Relaxed structures from a DFT study of the coincidence interface of Rh(111) with β-Si3N4(0001)

They can include metastable forms and reference structures, such as a clean host or a free molecule. Learned potentials proposed many of the starting structures, and made any amorphous part.

A periodic cell (N96Rh124Si72), relaxed in r2SCAN with the first 67 atoms held:
292
Lattice="13.4368 0 0 -6.7184 11.6366 0 0 0 22.7301" pbc="T T T"
Rh 6.217 4.758 0.841
Rh -0.51 6.887 0.841
Rh -5.709 11.634 0.841
Rh 10.272 2.327 0.877
Rh 3.595 9.337 0.877
Rh -0.433 11.614 0.877
Rh -0.466 2.345 1.01
Rh 4.921 2.306 1.01
Rh 8.904 4.659 0.961
Rh 2.261 6.991 1.01
Rh -1.768 9.264 0.961
Rh 6.298 9.356 0.961
Rh 3.647 0.031 1.137
Rh 11.728 0.051 1.093
Rh 7.529 2.377 1.093
Rh -1.8 4.586 1.137
Rh -3.114 6.835 1.127
Rh 4.869 7.025 1.137
Rh 7.474 7.039 1.127
Rh 0.896 9.215 1.093
Rh -4.362 9.404 1.127
Rh 8.957 0.002 1.156
Rh 2.267 2.318 1.193
Rh 0.871 4.637 1.193
Rh 3.578 4.687 1.193
N 11.208 1.064 20.374
N 2.041 1.397 20.367
N 6.912 1.42 20.374
Si 5.164 1.6 20.437
Si -1.199 2.488 20.437
N 4.489 4.951 20.367
N 0.186 5.294 20.367
N 8.804 5.269 20.372
Si 2.751 7.554 20.437
N -2.246 8.872 20.372
N 6.876 9.138 20.372
N 2.033 9.158 20.374
Si 9.484 3.67 20.473
N -2.229 3.908 20.545
Si -1.53 5.523 20.49
Si 5.545 6.323 20.49
N 4.496 7.736 20.545
Si 5.152 9.348 20.473
Si -1.201 10.26 20.473
Si -4.018 11.432 20.49
N -2.269 11.634 20.545
N 2.239 3.881 21.673
N 8.957 0.002 21.762
Si 10.708 0.246 21.806
Si 7.87 1.396 21.806
Si 1.521 2.25 21.777
N -0.155 2.424 21.754
N 4.697 2.535 21.754
Si 4.01 4.075 21.777
Si 1.185 5.318 21.777
Si 8.342 6.039 21.846
N 2.175 6.682 21.754
N -4.48 7.76 21.757
Si -2.683 8.087 21.846
Si 7.775 9.152 21.846
Si 1.574 10 21.806
N 9.006 2.753 21.892
N 6.59 6.101 21.89
N -1.86 6.539 21.89
N 4.597 10.22 21.892
N -0.169 10.305 21.892
N -4.733 10.638 21.89
Rh 6.286 1.51 3.17
Rh 11.622 1.525 3.177
Rh 4.949 3.858 3.244
Rh 8.926 6.159 3.231
Rh -3.103 8.493 3.226
Rh 2.248 8.537 3.169
Rh 7.611 8.552 3.233
Rh 0.894 1.508 3.257
Rh 3.627 1.528 3.308
Rh 8.949 1.531 3.294
Rh -0.47 3.816 3.296
Rh 10.3 3.831 3.277
Rh 7.605 3.865 3.287
Rh -1.779 6.174 3.282
Rh 0.889 6.203 3.254
Rh 3.562 6.229 3.306
Rh 6.253 6.184 3.269
Rh -0.448 8.494 3.281
Rh 4.912 8.529 3.282
Rh -1.773 10.843 3.288
Rh 0.886 10.831 3.279
Rh 3.591 10.831 3.281
Rh 6.28 10.844 3.291
Rh -4.471 10.856 3.277
Rh 2.242 3.857 3.36
Rh 10.32 0.729 5.436
Rh -0.421 5.393 5.447
Rh 4.922 5.372 5.44
Rh 7.608 5.391 5.444
Rh 10.299 5.389 5.444
Rh 6.275 7.727 5.448
Rh 8.958 7.72 5.366
Rh 2.225 10.047 5.44
Rh 2.24 0.746 5.463
Rh 4.951 0.729 5.48
Rh 7.616 0.742 5.456
Rh 12.981 0.742 5.478
Rh 3.595 3.042 5.504
Rh 6.276 3.046 5.455
Rh 11.65 3.038 5.466
Rh 0.891 3.065 5.505
Rh 8.972 3.071 5.468
Rh 2.256 5.408 5.494
Rh -1.784 7.708 5.458
Rh 0.903 7.731 5.464
Rh 3.564 7.739 5.472
Rh -3.13 10.036 5.453
Rh -0.464 10.046 5.472
Rh 4.931 10.044 5.484
Rh 7.619 10.061 5.453
Rh 10.346 2.245 7.646
Rh -1.749 4.608 7.581
Rh 6.277 4.575 7.611
Rh 4.921 6.891 7.583
Rh 7.643 6.949 7.629
Rh -3.185 6.954 7.612
Rh -0.418 6.95 7.641
Rh -4.48 9.221 7.613
Rh 3.542 9.24 7.648
Rh -5.84 11.598 7.63
Rh -3.11 11.575 7.64
Rh 2.241 11.573 7.636
Rh 2.281 2.247 7.709
Rh 4.969 2.279 7.716
Rh 7.669 2.305 7.654
Rh 0.926 4.603 7.663
Rh 3.6 4.591 7.669
Rh 8.996 4.613 7.655
Rh 6.268 9.224 7.661
Rh -1.82 9.275 7.679
Rh 0.83 9.276 7.673
Rh 4.94 11.525 7.717
Rh -0.456 11.588 7.704
Rh -0.416 2.272 7.752
Rh 2.233 6.914 7.756
Rh -1.834 6.199 9.64
Rh 6.319 6.115 9.675
Rh -4.516 10.736 9.676
Rh 6.453 1.543 9.81
Rh 9.028 1.461 9.793
Rh 2.281 3.765 9.819
Rh 10.463 3.785 9.792
Rh 4.809 8.338 9.769
Rh 2.068 8.52 9.836
Rh 3.65 1.4 9.878
Rh 11.652 1.357 9.863
Rh 7.704 3.823 9.885
Rh 8.966 6.145 9.929
Rh -3.195 8.503 9.901
Rh 3.575 10.727 9.884
Rh 0.721 10.791 9.887
Rh 0.965 1.429 9.995
Rh -0.295 3.764 9.993
Rh 3.492 6.022 10.028
Rh 0.824 6.127 9.961
Rh 7.579 8.436 9.951
Rh -0.608 8.508 9.974
Rh 6.301 10.723 9.98
Rh 4.981 3.817 10.1
N -2.108 8.918 11.639
Si -1.086 10.389 11.604
N 4.442 0.136 11.666
N 0.139 5.275 11.749
N 6.943 9.355 11.732
N 1.926 1.378 11.811
Si 5.113 1.805 11.806
Si 9.293 3.776 11.819
N 4.488 5.04 11.774
N 8.694 5.373 11.808
Si -1.577 5.585 11.782
Si 5.616 6.385 11.806
Si 2.836 7.552 11.832
N 2.19 9.151 11.829
Si 5.21 9.534 11.799
Si -4.027 11.469 11.778
N 11.247 1.242 11.877
N 6.783 1.496 11.852
Si -1.209 2.624 11.869
N 11.068 3.985 11.868
N 4.601 7.859 11.863
N 8.949 0.065 13.078
N 2.222 3.926 13.078
Si 1.183 5.316 13.145
N -4.447 7.859 13.086
Si -2.691 8.054 13.096
Si 1.544 10.08 13.115
N -0.208 10.288 13.144
Si 10.69 0.293 13.164
Si 7.875 1.453 13.152
Si 1.513 2.327 13.179
N 8.873 2.894 13.235
Si 3.939 4.163 13.184
Si 8.265 6.265 13.199
N -2.01 6.451 13.214
N 2.242 6.715 13.225
Si 7.949 9.263 13.154
N 4.717 10.342 13.238
N -4.438 10.633 13.238
N -0.205 2.585 13.276
N 4.628 2.57 13.268
N 6.533 6.413 13.272
N 4.486 0.065 14.604
N 1.993 1.464 14.638
N 6.928 1.477 14.638
N -2.258 3.947 14.628
N 4.472 4.981 14.646
N 0.216 5.37 14.616
N 8.735 5.371 14.643
Si -1.534 5.557 14.644
Si 2.71 7.627 14.646
N 4.466 7.824 14.628
N -2.214 8.853 14.594
N 1.983 9.226 14.609
N 6.949 9.252 14.612
Si 5.195 9.433 14.647
Si -1.189 10.281 14.597
N 11.185 1.1 14.655
Si 5.187 1.671 14.654
Si -1.222 2.522 14.68
Si 9.426 3.753 14.655
Si 5.508 6.404 14.678
Si -3.975 11.509 14.66
Si -2.726 8.005 16.045
N 8.952 0.041 16.06
Si 10.697 0.233 16.078
Si 7.913 1.46 16.067
Si 1.52 2.31 16.081
N -0.232 2.49 16.108
N 4.709 2.511 16.1
N 8.933 2.898 16.095
N 2.232 3.922 16.057
Si 3.982 4.115 16.078
Si 1.192 5.343 16.061
Si 8.25 6.201 16.089
N -2.003 6.398 16.094
N 6.494 6.372 16.118
N 2.218 6.774 16.081
N -4.476 7.81 16.058
Si 7.921 9.225 16.065
Si 1.517 10.071 16.057
N -0.232 10.248 16.07
N 4.715 10.267 16.101
N -4.485 10.651 16.095
N 11.205 1.056 17.529
N 1.995 1.436 17.517
N 6.94 1.468 17.516
Si 5.186 1.638 17.533
Si -1.209 2.492 17.547
Si 9.445 3.72 17.549
N 4.495 4.937 17.527
N 8.723 5.324 17.524
N 0.214 5.354 17.508
Si -1.538 5.529 17.547
Si 2.725 7.599 17.53
N -2.226 8.821 17.509
N 1.992 9.202 17.504
N 6.938 9.226 17.512
Si 5.185 9.394 17.544
Si -1.202 10.251 17.53
N 4.475 0.03 17.553
N -2.246 3.915 17.559
Si 5.52 6.369 17.568
N 4.477 7.786 17.561
Si -3.992 11.47 17.556
Si 1.197 5.322 18.946
N 8.954 0.013 18.983
Si 10.703 0.195 18.956
Si 7.922 1.437 18.952
Si 1.521 2.282 18.958
N -0.228 2.468 18.974
N 4.706 2.472 18.973
N 8.959 2.859 18.994
N 2.235 3.895 18.966
Si 3.989 4.078 18.952
Si 8.259 6.162 18.973
N 6.509 6.335 19.013
N -2.006 6.375 19.006
N 2.231 6.746 18.961
N -4.48 7.776 18.983
Si -2.73 7.977 18.954
Si 7.908 9.187 18.96
Si 1.519 10.043 18.953
N -0.23 10.233 18.991
N 4.699 10.225 19.001
N -4.503 10.615 19

A periodic cell (N96Rh124Si72), relaxed in r2SCAN with the first 67 atoms held:
292
Lattice="13.4368 0 0 -6.7184 11.6366 0 0 0 22.7301" pbc="T T T"
Rh 6.217 4.758 0.841
Rh -0.51 6.887 0.841
Rh -5.709 11.634 0.841
Rh 10.272 2.327 0.877
Rh 3.595 9.337 0.877
Rh -0.433 11.614 0.877
Rh -0.466 2.345 1.01
Rh 4.921 2.306 1.01
Rh 8.904 4.658 0.961
Rh 2.261 6.991 1.01
Rh -1.767 9.264 0.961
Rh 6.298 9.356 0.961
Rh 3.647 0.031 1.137
Rh 11.728 0.051 1.093
Rh 7.53 2.377 1.093
Rh -1.799 4.586 1.137
Rh -3.114 6.835 1.127
Rh 4.869 7.025 1.137
Rh 7.474 7.039 1.127
Rh 0.896 9.214 1.093
Rh -4.362 9.404 1.127
Rh 8.957 0.002 1.156
Rh 2.267 2.318 1.193
Rh 0.871 4.637 1.193
Rh 3.578 4.687 1.193
N 11.208 1.064 20.374
N 2.041 1.397 20.367
N 6.912 1.42 20.374
Si 5.164 1.6 20.437
Si -1.199 2.488 20.437
N 4.489 4.951 20.367
N 0.187 5.294 20.367
N 8.804 5.268 20.372
Si 2.751 7.554 20.437
N -2.246 8.872 20.372
N 6.877 9.138 20.372
N 2.033 9.158 20.374
Si 9.484 3.67 20.473
N -2.229 3.908 20.545
Si -1.53 5.523 20.49
Si 5.546 6.323 20.49
N 4.497 7.736 20.545
Si 5.152 9.348 20.473
Si -1.201 10.26 20.473
Si -4.018 11.432 20.49
N -2.269 11.634 20.545
N 2.239 3.881 21.673
N 8.957 0.002 21.762
Si 10.708 0.246 21.806
Si 7.871 1.396 21.806
Si 1.521 2.25 21.777
N -0.155 2.424 21.754
N 4.697 2.535 21.754
Si 4.01 4.075 21.777
Si 1.185 5.317 21.777
Si 8.342 6.039 21.846
N 2.175 6.682 21.754
N -4.48 7.759 21.757
Si -2.682 8.087 21.846
Si 7.775 9.152 21.846
Si 1.574 10 21.806
N 9.006 2.753 21.892
N 6.591 6.101 21.89
N -1.86 6.539 21.89
N 4.597 10.22 21.892
N -0.169 10.305 21.892
N -4.732 10.638 21.89
Rh 0.883 1.533 3.24
Rh 6.285 1.534 3.169
Rh 11.621 1.55 3.169
Rh 4.95 3.88 3.24
Rh 0.883 6.229 3.24
Rh 8.926 6.186 3.228
Rh -3.101 8.52 3.228
Rh 2.248 8.558 3.169
Rh 7.61 8.573 3.228
Rh 3.629 1.556 3.302
Rh 8.957 1.564 3.276
Rh -0.469 3.839 3.302
Rh 7.605 3.887 3.284
Rh 10.298 3.859 3.279
Rh -1.775 6.189 3.279
Rh 3.557 6.247 3.302
Rh 6.245 6.202 3.279
Rh -0.45 8.525 3.284
Rh 4.909 8.549 3.279
Rh -4.472 10.887 3.279
Rh -1.771 10.871 3.279
Rh 0.886 10.857 3.276
Rh 3.592 10.857 3.276
Rh 6.279 10.867 3.284
Rh 2.239 3.881 3.365
Rh 2.223 0.793 5.439
Rh 7.618 0.792 5.436
Rh 10.311 0.766 5.436
Rh -0.427 5.438 5.439
Rh 4.921 5.411 5.439
Rh 7.606 5.428 5.447
Rh 10.296 5.432 5.446
Rh -4.48 7.759 5.36
Rh -1.785 7.755 5.447
Rh 6.273 7.764 5.446
Rh -5.823 10.095 5.447
Rh -3.133 10.082 5.446
Rh 2.224 10.084 5.436
Rh 4.947 0.791 5.469
Rh 12.976 0.781 5.457
Rh 0.88 3.112 5.508
Rh 3.584 3.088 5.508
Rh 6.273 3.092 5.457
Rh 8.967 3.112 5.471
Rh 11.645 3.08 5.469
Rh 2.253 5.442 5.508
Rh 0.904 7.768 5.457
Rh 3.561 7.771 5.469
Rh -0.46 10.092 5.471
Rh 4.928 10.074 5.471
Rh 0.873 0.01 7.619
Rh 3.549 0.038 7.584
Rh 6.27 0.047 7.641
Rh 8.957 0.002 7.609
Rh 10.341 2.306 7.641
Rh 6.274 4.633 7.619
Rh -1.744 4.667 7.584
Rh 4.912 6.936 7.584
Rh -3.176 7.007 7.609
Rh -0.43 6.999 7.619
Rh 7.654 7.007 7.609
Rh -4.48 9.264 7.609
Rh 3.543 9.288 7.641
Rh 2.22 2.351 7.687
Rh 7.652 2.376 7.678
Rh 3.573 4.629 7.687
Rh 0.923 4.661 7.687
Rh 8.996 4.673 7.655
Rh -1.826 9.336 7.655
Rh 0.835 9.321 7.678
Rh 6.265 9.269 7.655
Rh 4.948 11.582 7.678
Rh -0.423 2.328 7.757
Rh 4.914 2.352 7.757
Rh 2.225 6.962 7.757
Rh 6.342 6.2 9.661
Rh -1.822 6.274 9.661
Rh -4.522 10.804 9.661
Rh 11.655 1.401 9.849
Rh 6.397 1.638 9.849
Rh 9.013 1.554 9.812
Rh 10.503 3.839 9.78
Rh 4.789 8.381 9.78
Rh 2.102 8.603 9.849
Rh 3.556 10.814 9.812
Rh 0.867 10.91 9.812
Rh -1.858 11.058 9.78
Rh 7.714 3.923 9.941
Rh 8.998 6.218 9.938
Rh 7.602 8.495 9.938
Rh -3.165 8.565 9.938
Rh -0.536 8.601 9.941
Rh 6.256 10.754 9.941
Rh 0.927 1.466 9.961
Rh 3.514 1.775 9.981
Rh -0.223 3.829 9.981
Rh 4.986 3.952 9.961
Rh 3.425 6.038 9.981
Rh 0.803 6.224 9.961
N 2.088 1.406 11.727
N 4.457 4.987 11.727
N 0.171 5.248 11.727
Si 5.076 1.57 11.837
Si -1.181 2.579 11.837
Si 9.323 3.689 11.804
N 8.638 5.273 11.754
Si -1.556 5.55 11.781
Si 5.582 6.332 11.781
Si 2.822 7.493 11.837
N -2.166 8.726 11.754
N 6.963 9.28 11.754
Si 5.249 9.477 11.804
Si -1.138 10.111 11.804
Si -4.028 11.396 11.781
N 11.234 1.216 11.867
N 6.767 1.366 11.867
N 11.091 3.948 11.858
N 4.59 7.817 11.858
N 2.152 9.06 11.867
N -2.246 11.513 11.858
N 8.957 0.002 13.088
Si 1.563 2.289 13.149
N 2.239 3.881 13.1
Si 3.955 4.091 13.149
Si 1.199 5.262 13.149
N -4.48 7.759 13.127
Si 10.698 0.244 13.151
Si 7.877 1.388 13.151
N -0.171 2.507 13.242
N 4.634 2.481 13.242
N 8.88 2.831 13.228
Si 8.228 6.167 13.177
N -2.02 6.35 13.246
N 6.507 6.334 13.246
N 2.254 6.654 13.242
Si -2.736 7.924 13.177
Si 7.943 9.188 13.177
Si 1.578 10.01 13.151
N -0.172 10.157 13.228
N 4.727 10.291 13.228
N -4.489 10.595 13.246
N 4.489 0.002 14.627
N 11.199 1.044 14.642
N 2.009 1.42 14.621
N 6.934 1.422 14.642
N 11.191 3.871 14.627
N 4.485 4.912 14.621
N 0.223 5.31 14.621
N 8.724 5.3 14.631
N 4.473 7.769 14.627
N -2.233 8.787 14.631
N 2.021 9.176 14.642
N 6.944 9.191 14.631
Si 5.192 1.616 14.657
Si -1.199 2.455 14.657
Si 9.435 3.689 14.65
Si -1.527 5.479 14.665
Si 5.506 6.343 14.665
Si 2.723 7.571 14.657
Si 5.193 9.382 14.65
Si -1.193 10.208 14.65
Si -3.981 11.457 14.665
N 8.957 0.002 16.065
Si 10.704 0.194 16.073
Si 7.918 1.418 16.073
Si 1.531 2.27 16.067
N -0.221 2.444 16.094
N 4.713 2.469 16.094
N 8.94 2.853 16.099
N 2.239 3.881 16.062
Si 3.987 4.073 16.067
Si 1.198 5.299 16.067
Si 8.248 6.15 16.078
N -2.006 6.343 16.104
N 6.494 6.325 16.104
N 2.224 6.729 16.094
N -4.48 7.759 16.074
Si -2.731 7.949 16.078
Si 7.919 9.179 16.078
Si 1.532 10.03 16.073
N -0.222 10.198 16.099
N 4.717 10.227 16.099
N -4.49 10.61 16.104
N 11.211 1.028 17.52
N 2 1.409 17.514
N 6.942 1.441 17.52
Si 5.187 1.61 17.536
Si -1.202 2.462 17.536
Si 9.45 3.689 17.548
N 4.498 4.909 17.514
N 0.218 5.323 17.514
N 8.722 5.291 17.522
Si 2.731 7.569 17.536
N -2.225 8.79 17.522
N 2 9.173 17.52
N 6.938 9.197 17.522
Si 5.186 9.368 17.548
Si -1.201 10.221 17.548
N 4.476 0 17.56
N -2.241 3.883 17.56
Si -1.534 5.495 17.559
Si 5.523 6.341 17.559
N 4.481 7.759 17.56
Si -3.991 11.443 17.559
N 8.957 0.002 18.984
Si 10.706 0.184 18.955
Si 7.924 1.425 18.955
Si 1.524 2.269 18.95
N -0.226 2.453 18.969
N 4.708 2.46 18.969
N 8.961 2.845 18.998
N 2.239 3.881 18.967
Si 3.992 4.067 18.95
Si 1.2 5.306 18.95
Si 8.258 6.146 18.966
N 6.508 6.319 19.007
N -2.008 6.359 19.007
N 2.235 6.729 18.969
N -4.48 7.759 18.986
Si -2.733 7.961 18.966
Si 7.91 9.172 18.966
Si 1.523 10.032 18.955
N -0.226 10.22 18.998
N 4.699 10.213 18.998
N -4.502 10.601 19.007

A periodic cell (N96Rh124Si72), relaxed in r2SCAN with the first 67 atoms held:
292
Lattice="13.4368 0 0 -6.7184 11.6366 0 0 0 22.7301" pbc="T T T"
Rh 6.217 4.758 0.841
Rh -0.51 6.887 0.841
Rh -5.709 11.634 0.841
Rh 10.272 2.327 0.877
Rh 3.595 9.337 0.877
Rh -0.433 11.614 0.877
Rh -0.466 2.345 1.01
Rh 4.921 2.306 1.01
Rh 8.904 4.659 0.961
Rh 2.261 6.991 1.01
Rh -1.768 9.264 0.961
Rh 6.298 9.356 0.961
Rh 3.647 0.031 1.137
Rh 11.728 0.051 1.093
Rh 7.529 2.377 1.093
Rh -1.8 4.586 1.137
Rh -3.114 6.835 1.127
Rh 4.869 7.025 1.137
Rh 7.474 7.039 1.127
Rh 0.896 9.215 1.093
Rh -4.362 9.404 1.127
Rh 8.957 0.002 1.156
Rh 2.267 2.318 1.193
Rh 0.871 4.637 1.193
Rh 3.578 4.687 1.193
N 11.208 1.064 20.374
N 2.041 1.397 20.367
N 6.912 1.42 20.374
Si 5.164 1.6 20.437
Si -1.199 2.488 20.437
N 4.489 4.951 20.367
N 0.186 5.294 20.367
N 8.804 5.269 20.372
Si 2.751 7.554 20.437
N -2.246 8.872 20.372
N 6.876 9.138 20.372
N 2.033 9.158 20.374
Si 9.484 3.67 20.473
N -2.229 3.908 20.545
Si -1.53 5.523 20.49
Si 5.545 6.323 20.49
N 4.496 7.736 20.545
Si 5.152 9.348 20.473
Si -1.201 10.26 20.473
Si -4.018 11.432 20.49
N -2.269 11.634 20.545
N 2.239 3.881 21.673
N 8.957 0.002 21.762
Si 10.708 0.246 21.806
Si 7.87 1.396 21.806
Si 1.521 2.25 21.777
N -0.155 2.424 21.754
N 4.697 2.535 21.754
Si 4.01 4.075 21.777
Si 1.185 5.318 21.777
Si 8.342 6.039 21.846
N 2.175 6.682 21.754
N -4.48 7.76 21.757
Si -2.683 8.087 21.846
Si 7.775 9.152 21.846
Si 1.574 10 21.806
N 9.006 2.753 21.892
N 6.59 6.101 21.89
N -1.86 6.539 21.89
N 4.597 10.22 21.892
N -0.169 10.305 21.892
N -4.733 10.638 21.89
Rh 0.888 1.517 3.24
Rh 6.291 1.517 3.166
Rh 11.627 1.535 3.173
Rh 4.955 3.866 3.239
Rh 8.931 6.165 3.232
Rh -3.1 8.501 3.229
Rh 2.254 8.543 3.168
Rh 7.614 8.555 3.229
Rh 3.631 1.537 3.302
Rh 8.965 1.547 3.277
Rh -0.46 3.822 3.306
Rh 10.307 3.843 3.28
Rh 7.603 3.864 3.298
Rh -1.773 6.172 3.269
Rh 0.894 6.207 3.251
Rh 3.566 6.233 3.306
Rh 6.256 6.19 3.27
Rh -0.443 8.499 3.275
Rh 4.917 8.533 3.283
Rh -1.768 10.85 3.271
Rh 0.894 10.84 3.274
Rh 3.6 10.841 3.274
Rh -4.47 10.863 3.267
Rh 6.285 10.851 3.286
Rh 2.248 3.865 3.359
Rh 10.325 0.742 5.433
Rh 2.234 0.766 5.43
Rh 7.633 0.761 5.433
Rh -0.415 5.411 5.446
Rh 4.926 5.38 5.44
Rh 7.614 5.403 5.447
Rh 10.307 5.405 5.449
Rh -1.776 7.721 5.441
Rh 8.961 7.726 5.363
Rh -3.125 10.046 5.432
Rh -5.812 10.069 5.445
Rh 2.238 10.057 5.436
Rh 4.956 0.75 5.453
Rh 12.99 0.755 5.469
Rh 0.896 3.079 5.504
Rh 3.597 3.053 5.502
Rh 6.281 3.059 5.462
Rh 8.982 3.087 5.466
Rh 11.658 3.053 5.471
Rh 2.264 5.417 5.498
Rh 0.913 7.742 5.453
Rh 3.576 7.745 5.473
Rh 6.281 7.735 5.45
Rh -0.451 10.058 5.456
Rh 4.942 10.054 5.475
Rh 6.301 0.005 7.622
Rh 10.361 2.278 7.642
Rh -1.735 4.633 7.588
Rh 6.281 4.584 7.62
Rh 4.929 6.896 7.587
Rh -3.168 6.976 7.614
Rh -0.411 6.967 7.621
Rh 7.654 6.963 7.63
Rh -4.465 9.225 7.6
Rh 3.565 9.255 7.64
Rh -5.83 11.617 7.634
Rh -3.168 11.625 7.566
Rh 2.264 11.604 7.614
Rh 2.279 2.26 7.715
Rh 4.956 2.29 7.73
Rh 7.683 2.336 7.659
Rh 0.93 4.623 7.671
Rh 3.605 4.586 7.679
Rh 9.004 4.638 7.662
Rh 6.28 9.24 7.658
Rh -1.811 9.302 7.656
Rh 0.862 9.285 7.653
Rh 4.964 11.551 7.698
Rh -0.409 2.297 7.753
Rh 2.246 6.927 7.755
Rh 6.331 6.124 9.684
Rh -1.814 6.251 9.657
Rh -4.504 10.76 9.653
Rh -1.844 11.064 9.713
Rh 6.471 1.547 9.805
Rh 9.071 1.5 9.809
Rh 2.293 3.749 9.802
Rh 10.484 3.824 9.789
Rh 4.827 8.353 9.769
Rh 2.129 8.554 9.834
Rh 0.879 10.843 9.806
Rh 3.593 10.762 9.84
Rh 1.035 1.435 9.948
Rh 11.685 1.382 9.86
Rh 7.705 3.845 9.894
Rh 8.993 6.183 9.938
Rh 7.597 8.452 9.933
Rh -3.137 8.553 9.948
Rh -0.507 8.553 9.907
Rh -0.267 3.779 10.023
Rh 3.51 6.006 10.025
Rh 0.828 6.172 9.973
Rh 6.305 10.737 9.972
Rh 4.94 3.747 10.1
N 4.439 0.11 11.715
N 6.945 9.351 11.721
Si -4.049 11.53 11.746
N 1.928 1.432 11.786
N 6.781 1.453 11.849
Si 5.113 1.796 11.765
Si 9.284 3.761 11.814
N 4.473 5.013 11.765
N 0.126 5.282 11.754
N 8.664 5.358 11.793
Si -1.594 5.595 11.798
Si 5.595 6.362 11.803
Si 2.821 7.521 11.839
N -2.185 8.853 11.77
Si 5.215 9.516 11.797
Si -1.192 10.269 11.781
N 11.226 1.246 11.872
Si -1.229 2.631 11.876
N 11.054 3.993 11.87
N 4.591 7.843 11.86
N 2.149 9.097 11.852
N 8.944 0.041 13.08
Si 7.87 1.433 13.147
N 2.207 3.919 13.091
N -4.49 7.836 13.126
Si 7.943 9.269 13.149
Si 1.551 10.052 13.131
Si 10.684 0.28 13.158
Si 1.496 2.321 13.17
N 8.864 2.88 13.233
Si 3.926 4.14 13.179
Si 1.17 5.304 13.158
Si 8.232 6.241 13.201
N 2.24 6.69 13.241
Si -2.745 8.006 13.176
N -0.204 10.248 13.202
N 4.711 10.328 13.23
N -4.46 10.654 13.208
N 4.624 2.548 13.251
N -0.224 2.582 13.279
N -2.042 6.418 13.251
N 6.507 6.385 13.27
N 4.476 0.046 14.611
N 1.982 1.458 14.631
N 6.922 1.459 14.635
Si 5.179 1.655 14.643
N 11.165 3.925 14.643
N 4.462 4.961 14.644
N 0.202 5.357 14.629
N 8.716 5.351 14.643
N 4.461 7.811 14.63
N -2.236 8.834 14.642
N 1.987 9.21 14.626
N 6.941 9.251 14.61
Si 5.188 9.421 14.646
Si -1.206 10.26 14.644
Si -3.991 11.502 14.646
N 11.177 1.082 14.652
Si -1.233 2.505 14.683
Si 9.413 3.736 14.656
Si -1.548 5.531 14.668
Si 5.494 6.385 14.679
Si 2.708 7.61 14.655
N 8.945 0.029 16.063
Si 10.69 0.22 16.077
Si 7.905 1.447 16.067
Si 1.514 2.3 16.077
N -0.239 2.477 16.109
N 4.703 2.497 16.094
N 8.924 2.885 16.098
N 2.225 3.911 16.064
Si 3.975 4.1 16.078
Si 1.185 5.331 16.068
Si 8.239 6.187 16.09
N -2.017 6.38 16.114
N 6.484 6.359 16.116
N 2.213 6.76 16.09
N -4.489 7.795 16.075
Si -2.74 7.986 16.081
Si 7.913 9.216 16.063
Si 1.517 10.059 16.067
N -0.234 10.233 16.095
N 4.707 10.255 16.1
N -4.494 10.643 16.088
N 11.201 1.047 17.527
N 1.991 1.428 17.514
N 6.934 1.459 17.518
Si 5.18 1.63 17.53
Si -1.213 2.482 17.548
Si 9.44 3.71 17.549
N 4.491 4.928 17.525
N 0.209 5.344 17.516
N 8.715 5.313 17.525
Si 2.723 7.59 17.534
N -2.231 8.813 17.529
N 1.991 9.193 17.512
N 6.933 9.221 17.513
Si 5.181 9.387 17.544
Si -1.208 10.243 17.548
N 4.469 0.02 17.556
N -2.251 3.903 17.567
Si -1.543 5.516 17.56
Si 5.515 6.36 17.568
N 4.473 7.778 17.563
Si -3.998 11.462 17.551
Si 1.197 5.316 18.949
N 8.953 0.01 18.984
Si 10.701 0.191 18.957
Si 7.919 1.434 18.952
Si 1.52 2.277 18.955
N -0.229 2.462 18.974
N 4.704 2.467 18.971
N 8.956 2.854 18.996
N 2.234 3.889 18.969
Si 3.988 4.073 18.953
Si 8.255 6.157 18.972
N 6.505 6.33 19.011
N -2.012 6.369 19.013
N 2.231 6.74 18.965
N -4.484 7.77 18.988
Si -2.737 7.97 18.967
Si 7.905 9.184 18.96
Si 1.519 10.04 18.956
N -0.229 10.231 18.998
N 4.696 10.221 19.001
N -4.506 10.611 19
